Relaxed structures: P-3m1 Ti2O(0001) on P41212 SiO2(001)

10 cells of Ti2O(0001) on 3 of SiO2(001), with [1-100] along [100]; the film is strained by +0.8% and −3.0% in the plane and +0.9% along its normal. The learned potential PET-MAD placed the film on the substrate, for up to three pairs of terminations. DFT then relaxed up to 6 Å on each side of the interface, with the rest of the substrate held and the rest of the film rigid, and the same atoms of each slab alone.

The interface (96 O, 33 Si and 60 Ti atoms), relaxed in r2SCAN+rVV10:
189
Lattice="4.9536 0 0 0 14.861 0 0 0 46.08" pbc="T T F"
O 4.165 1.311 6.792
O 4.165 6.264 6.792
O 4.165 11.218 6.792
Si 0.475 0.944 7.536
Si 0.475 5.897 7.536
Si 0.475 10.851 7.536
O 1.103 4.433 7.703
O 1.103 9.387 7.703
O 1.103 14.34 7.703
O 1.343 1.916 8.472
O 1.343 6.87 8.472
O 1.343 11.824 8.472
Si 1.529 3.457 8.922
Si 1.529 8.41 8.922
Si 1.529 13.364 8.922
O 3.064 3.669 9.359
O 3.064 8.622 9.359
O 3.064 13.576 9.359
O 0.587 3.775 10.201
O 0.587 8.728 10.201
O 0.587 13.682 10.201
Si 4 3.99 10.634
Si 4 8.944 10.634
Si 4 13.897 10.634
O 3.791 0.576 11.073
O 3.791 5.529 11.073
O 3.791 10.483 11.073
O 3.651 3.046 11.892
O 3.651 7.999 11.892
O 3.651 12.953 11.892
Si 3.441 1.513 12.342
Si 3.441 6.466 12.342
Si 3.441 11.42 12.342
O 1.908 1.302 12.792
O 1.908 6.256 12.792
O 1.908 11.21 12.792
O 4.385 1.174 13.606
O 4.385 6.128 13.606
O 4.385 11.082 13.606
Si 0.964 0.964 14.056
Si 0.964 5.918 14.056
Si 0.964 10.872 14.056
O 1.174 4.385 14.506
O 1.174 9.338 14.506
O 1.174 14.292 14.506
O 1.302 1.908 15.32
O 1.302 6.862 15.32
O 1.302 11.815 15.32
Si 1.513 3.441 15.77
Si 1.513 8.395 15.77
Si 1.513 13.348 15.77
O 3.046 3.651 16.22
O 3.046 8.605 16.22
O 3.046 13.559 16.22
O 0.569 3.779 17.034
O 0.569 8.733 17.034
O 0.569 13.687 17.034
Si 3.989 3.989 17.484
Si 3.989 8.943 17.484
Si 3.989 13.897 17.484
O 3.779 0.569 17.934
O 3.779 5.523 17.934
O 3.779 10.476 17.934
O 3.651 3.046 18.748
O 3.651 7.999 18.748
O 3.651 12.953 18.748
Si 3.441 1.513 19.198
Si 3.441 6.466 19.198
Si 3.441 11.42 19.198
O 1.894 6.308 19.615
O 1.897 11.155 19.586
O 1.912 1.258 19.654
O 4.385 1.213 20.47
O 4.384 6.09 20.461
O 4.38 11.121 20.474
Si 0.955 0.95 20.919
Si 0.982 5.906 20.882
Si 0.967 10.839 20.865
O 1.313 4.37 21.257
O 1.079 9.289 21.303
O 1.06 14.269 21.384
O 1.445 11.76 22.097
O 1.351 1.908 22.166
O 1.318 6.834 22.166
Si 1.703 3.447 22.522
Si 1.465 8.388 22.583
Si 1.503 13.296 22.594
O 3.269 3.599 22.902
O 2.989 8.736 23.003
O 3.017 13.706 23.003
O 0.79 3.906 23.795
O 0.492 8.699 23.851
O 0.51 13.379 23.87
Si 4.195 3.516 24.267
Si 3.879 8.788 24.374
Si 3.865 13.628 24.408
O 4.34 0.257 25.103
O 3.827 10.355 25.116
O 3.791 4.896 25.2
Ti 0.718 13.728 26.223
Ti 0.232 1.735 26.258
Ti 3.058 6.445 26.292
Ti 0.487 10.783 26.36
Ti 3.025 12.15 26.403
Ti 2.897 0.309 26.502
Ti 2.942 3.439 26.485
Ti 0.528 4.965 26.461
Ti 0.648 7.745 26.483
Ti 2.943 9.261 26.624
Ti 4.745 0.348 28.581
Ti 2.248 1.873 28.601
Ti 4.755 3.345 28.579
Ti 2.252 4.876 28.632
Ti 4.757 9.29 28.621
Ti 4.724 12.268 28.566
Ti 4.7 6.328 28.659
Ti 2.251 7.778 28.725
Ti 2.231 10.779 28.683
Ti 2.231 13.723 28.659
O 1.428 0.379 29.934
O 3.912 1.858 29.914
O 1.428 3.354 29.932
O 3.904 4.822 29.948
O 3.905 13.747 29.931
O 1.408 6.302 29.974
O 3.914 7.816 29.982
O 1.416 9.294 29.983
O 3.912 10.785 29.95
O 1.401 12.262 29.951
Ti 3.082 0.378 31.249
Ti 0.604 1.859 31.246
Ti 3.08 3.337 31.246
Ti 0.6 4.822 31.263
Ti 3.078 6.312 31.275
Ti 0.603 7.807 31.278
Ti 3.082 9.297 31.274
Ti 0.601 10.784 31.267
Ti 3.081 12.269 31.26
Ti 0.604 13.756 31.255
Ti 4.801 0.374 33.488
Ti 2.325 1.861 33.488
Ti 4.801 3.347 33.488
Ti 2.325 4.833 33.488
Ti 4.801 6.319 33.488
Ti 2.325 7.805 33.488
Ti 4.801 9.291 33.488
Ti 2.325 10.777 33.488
Ti 4.801 12.263 33.488
Ti 2.325 13.749 33.488
O 1.487 0.375 34.803
O 3.964 1.861 34.803
O 1.487 3.347 34.803
O 3.964 4.833 34.803
O 1.487 6.32 34.803
O 3.964 7.806 34.803
O 1.487 9.292 34.803
O 3.964 10.778 34.803
O 1.487 12.264 34.803
O 3.964 13.75 34.803
Ti 3.145 0.372 36.084
Ti 0.668 1.858 36.084
Ti 3.145 3.344 36.084
Ti 0.668 4.83 36.084
Ti 3.145 6.316 36.084
Ti 0.668 7.803 36.084
Ti 3.145 9.289 36.084
Ti 0.668 10.775 36.084
Ti 3.145 12.261 36.084
Ti 0.668 13.747 36.084
Ti 4.848 0.371 38.433
Ti 2.371 1.857 38.433
Ti 4.848 3.343 38.433
Ti 2.371 4.83 38.433
Ti 4.848 6.316 38.433
Ti 2.371 7.802 38.433
Ti 4.848 9.288 38.433
Ti 2.371 10.774 38.433
Ti 4.848 12.26 38.433
Ti 2.371 13.746 38.433
O 1.577 0.371 39.333
O 4.054 1.858 39.333
O 1.577 3.344 39.333
O 4.054 4.83 39.333
O 1.577 6.316 39.333
O 4.054 7.802 39.333
O 1.577 9.288 39.333
O 4.054 10.774 39.333
O 1.577 12.26 39.333
O 4.054 13.746 39.333

The strained slab of P-3m1 Ti2O(0001) alone (30 O and 60 Ti atoms), relaxed in r2SCAN+rVV10:
90
Lattice="4.9536 0 0 0 14.861 0 0 0 26.88" pbc="T T F"
Ti 3.115 0.354 6.997
Ti 0.637 1.84 6.999
Ti 3.115 3.326 6.997
Ti 0.637 4.812 6.998
Ti 3.115 6.298 6.998
Ti 0.637 7.785 6.998
Ti 3.115 9.27 6.998
Ti 0.637 10.757 6.997
Ti 3.115 12.243 6.998
Ti 0.637 13.729 6.998
Ti 4.829 0.354 9.197
Ti 2.352 1.84 9.195
Ti 4.829 3.326 9.196
Ti 2.352 4.812 9.196
Ti 4.829 6.298 9.196
Ti 2.352 7.785 9.195
Ti 4.828 9.271 9.196
Ti 2.352 10.757 9.196
Ti 4.828 12.243 9.196
Ti 2.352 13.729 9.196
O 1.527 0.354 10.516
O 4.003 1.84 10.516
O 1.527 3.326 10.516
O 4.003 4.812 10.516
O 1.527 6.298 10.516
O 4.004 7.785 10.516
O 1.527 9.271 10.516
O 4.004 10.757 10.516
O 1.527 12.243 10.516
O 4.003 13.729 10.516
Ti 3.182 0.354 11.834
Ti 0.705 1.84 11.834
Ti 3.182 3.326 11.834
Ti 0.705 4.812 11.834
Ti 3.182 6.298 11.834
Ti 0.705 7.785 11.834
Ti 3.182 9.271 11.834
Ti 0.705 10.757 11.834
Ti 3.182 12.243 11.834
Ti 0.705 13.729 11.834
Ti 4.905 0.354 14.058
Ti 2.428 1.84 14.058
Ti 4.905 3.326 14.058
Ti 2.428 4.812 14.058
Ti 4.905 6.298 14.058
Ti 2.428 7.784 14.058
Ti 4.905 9.27 14.058
Ti 2.428 10.756 14.058
Ti 4.905 12.243 14.058
Ti 2.428 13.729 14.058
O 1.591 0.354 15.373
O 4.068 1.841 15.373
O 1.591 3.327 15.373
O 4.068 4.813 15.373
O 1.591 6.299 15.373
O 4.068 7.785 15.373
O 1.591 9.271 15.373
O 4.068 10.757 15.373
O 1.591 12.243 15.373
O 4.068 13.729 15.373
Ti 3.248 0.351 16.654
Ti 0.771 1.838 16.654
Ti 3.248 3.324 16.654
Ti 0.771 4.81 16.654
Ti 3.248 6.296 16.654
Ti 0.771 7.782 16.654
Ti 3.248 9.268 16.654
Ti 0.771 10.754 16.654
Ti 3.248 12.24 16.654
Ti 0.771 13.726 16.654
Ti 4.952 0.351 19.003
Ti 2.475 1.837 19.003
Ti 4.952 3.323 19.003
Ti 2.475 4.809 19.003
Ti 4.952 6.295 19.003
Ti 2.475 7.781 19.003
Ti 4.952 9.267 19.003
Ti 2.475 10.753 19.003
Ti 4.952 12.239 19.003
Ti 2.475 13.725 19.003
O 1.681 0.351 19.903
O 4.158 1.837 19.903
O 1.681 3.323 19.903
O 4.158 4.809 19.903
O 1.681 6.295 19.903
O 4.158 7.781 19.903
O 1.681 9.267 19.903
O 4.158 10.753 19.903
O 1.681 12.239 19.903
O 4.158 13.726 19.903

The interface (96 O, 33 Si and 60 Ti atoms), relaxed in r2SCAN+rVV10:
189
Lattice="4.9536 0 0 0 14.861 0 0 0 46.08" pbc="T T F"
O 3.043 1.301 6.599
O 3.043 6.255 6.599
O 3.043 11.208 6.599
Si 1.907 0.943 7.525
Si 1.907 5.896 7.525
Si 1.907 10.85 7.525
O 1.261 4.457 7.825
O 1.261 9.41 7.825
O 1.261 14.364 7.825
O 1.221 1.936 8.597
O 1.221 6.889 8.597
O 1.221 11.843 8.597
Si 1.504 3.454 9.072
Si 1.504 8.407 9.072
Si 1.504 13.361 9.072
O 3.039 3.633 9.544
O 3.039 8.587 9.544
O 3.039 13.54 9.544
O 0.56 3.786 10.332
O 0.56 8.74 10.332
O 0.56 13.693 10.332
Si 3.986 3.989 10.8
Si 3.986 8.943 10.8
Si 3.986 13.896 10.8
O 3.769 0.571 11.243
O 3.769 5.525 11.243
O 3.769 10.479 11.243
O 3.651 3.046 12.064
O 3.651 7.999 12.064
O 3.651 12.953 12.064
Si 3.441 1.513 12.514
Si 3.441 6.466 12.514
Si 3.441 11.42 12.514
O 1.908 1.302 12.964
O 1.908 6.256 12.964
O 1.908 11.21 12.964
O 4.385 1.174 13.778
O 4.385 6.128 13.778
O 4.385 11.082 13.778
Si 0.964 0.964 14.228
Si 0.964 5.918 14.228
Si 0.964 10.872 14.228
O 1.174 4.385 14.678
O 1.174 9.338 14.678
O 1.174 14.292 14.678
O 1.302 1.908 15.492
O 1.302 6.862 15.492
O 1.302 11.815 15.492
Si 1.513 3.441 15.942
Si 1.513 8.395 15.942
Si 1.513 13.348 15.942
O 3.046 3.651 16.391
O 3.046 8.605 16.391
O 3.046 13.559 16.391
O 0.569 3.779 17.206
O 0.569 8.733 17.206
O 0.569 13.687 17.206
Si 3.989 3.989 17.655
Si 3.989 8.943 17.655
Si 3.989 13.897 17.655
O 3.779 0.569 18.105
O 3.779 5.523 18.105
O 3.779 10.476 18.105
O 3.651 3.046 18.919
O 3.651 7.999 18.919
O 3.651 12.953 18.919
Si 3.441 1.513 19.369
Si 3.441 6.466 19.369
Si 3.441 11.42 19.369
O 1.905 1.263 19.786
O 1.903 6.296 19.833
O 1.886 11.247 19.762
O 4.394 1.188 20.641
O 4.372 6.089 20.626
O 4.37 11.05 20.634
Si 0.969 10.826 21.02
Si 0.98 0.947 21.07
Si 0.953 5.925 21.085
O 1.252 9.282 21.376
O 1.212 4.386 21.501
O 1.163 14.272 21.539
O 1.43 1.898 22.297
O 1.321 11.748 22.299
O 1.197 6.863 22.379
Si 1.672 3.438 22.717
Si 1.499 8.42 22.728
Si 1.537 13.278 22.751
O 3.226 3.721 23.079
O 3.055 8.509 23.159
O 3.081 13.48 23.185
O 0.531 9.013 23.883
O 0.755 3.723 24.037
O 0.585 13.551 24.046
Si 4.119 3.993 24.439
Si 3.943 8.746 24.523
Si 3.974 13.464 24.556
O 4.412 7.299 25.314
O 3.793 11.93 25.329
O 3.768 2.634 25.428
Ti 2.971 1.177 26.547
Ti 0.252 5.789 26.453
Ti 0.661 8.643 26.54
Ti 3.006 10.254 26.51
Ti 0.464 11.599 26.61
Ti 0.493 2.599 26.669
Ti 2.905 4.129 26.675
Ti 2.922 7.222 26.682
Ti 0.537 14.651 26.694
Ti 2.916 13.137 26.791
Ti 2.217 2.686 28.847
Ti 4.714 4.207 28.778
Ti 2.208 5.686 28.794
Ti 4.715 7.184 28.799
Ti 2.22 8.687 28.838
Ti 4.683 10.126 28.78
Ti 4.719 13.11 28.827
Ti 4.67 1.22 28.861
Ti 2.209 11.612 28.858
Ti 2.217 14.619 28.897
O 3.871 2.725 30.148
O 1.39 4.199 30.13
O 3.874 5.685 30.115
O 1.4 7.17 30.131
O 3.874 8.654 30.135
O 1.373 10.14 30.141
O 3.878 11.617 30.144
O 1.378 1.235 30.167
O 1.388 13.102 30.169
O 3.876 14.589 30.173
Ti 3.046 4.207 31.445
Ti 0.57 5.685 31.446
Ti 3.049 7.166 31.448
Ti 3.044 1.23 31.469
Ti 0.567 2.72 31.459
Ti 0.572 8.649 31.452
Ti 3.048 10.135 31.456
Ti 0.569 11.62 31.462
Ti 3.047 13.106 31.465
Ti 0.569 14.596 31.47
Ti 4.768 1.224 33.684
Ti 2.292 2.71 33.684
Ti 4.768 4.196 33.684
Ti 2.292 5.682 33.684
Ti 4.768 7.169 33.684
Ti 2.292 8.655 33.684
Ti 4.768 10.141 33.684
Ti 2.292 11.627 33.684
Ti 4.768 13.113 33.684
Ti 2.292 14.599 33.684
O 1.454 1.225 34.999
O 3.931 2.711 34.999
O 1.454 4.197 34.999
O 3.931 5.683 34.999
O 1.454 7.169 34.999
O 3.931 8.655 34.999
O 1.454 10.142 34.999
O 3.931 11.628 34.999
O 1.454 13.114 34.999
O 3.931 14.6 34.999
Ti 3.112 1.222 36.28
Ti 0.635 2.708 36.28
Ti 3.112 4.194 36.28
Ti 0.635 5.68 36.28
Ti 3.112 7.166 36.28
Ti 0.635 8.652 36.28
Ti 3.112 10.139 36.28
Ti 0.635 11.625 36.28
Ti 3.112 13.111 36.28
Ti 0.635 14.597 36.28
Ti 4.815 1.221 38.629
Ti 2.338 2.707 38.629
Ti 4.815 4.193 38.629
Ti 2.338 5.679 38.629
Ti 4.815 7.165 38.629
Ti 2.338 8.651 38.629
Ti 4.815 10.137 38.629
Ti 2.338 11.624 38.629
Ti 4.815 13.11 38.629
Ti 2.338 14.596 38.629
O 1.545 1.221 39.529
O 4.021 2.707 39.529
O 1.545 4.193 39.529
O 4.021 5.679 39.529
O 1.545 7.165 39.529
O 4.021 8.652 39.529
O 1.545 10.138 39.529
O 4.021 11.624 39.529
O 1.545 13.11 39.529
O 4.021 14.596 39.529
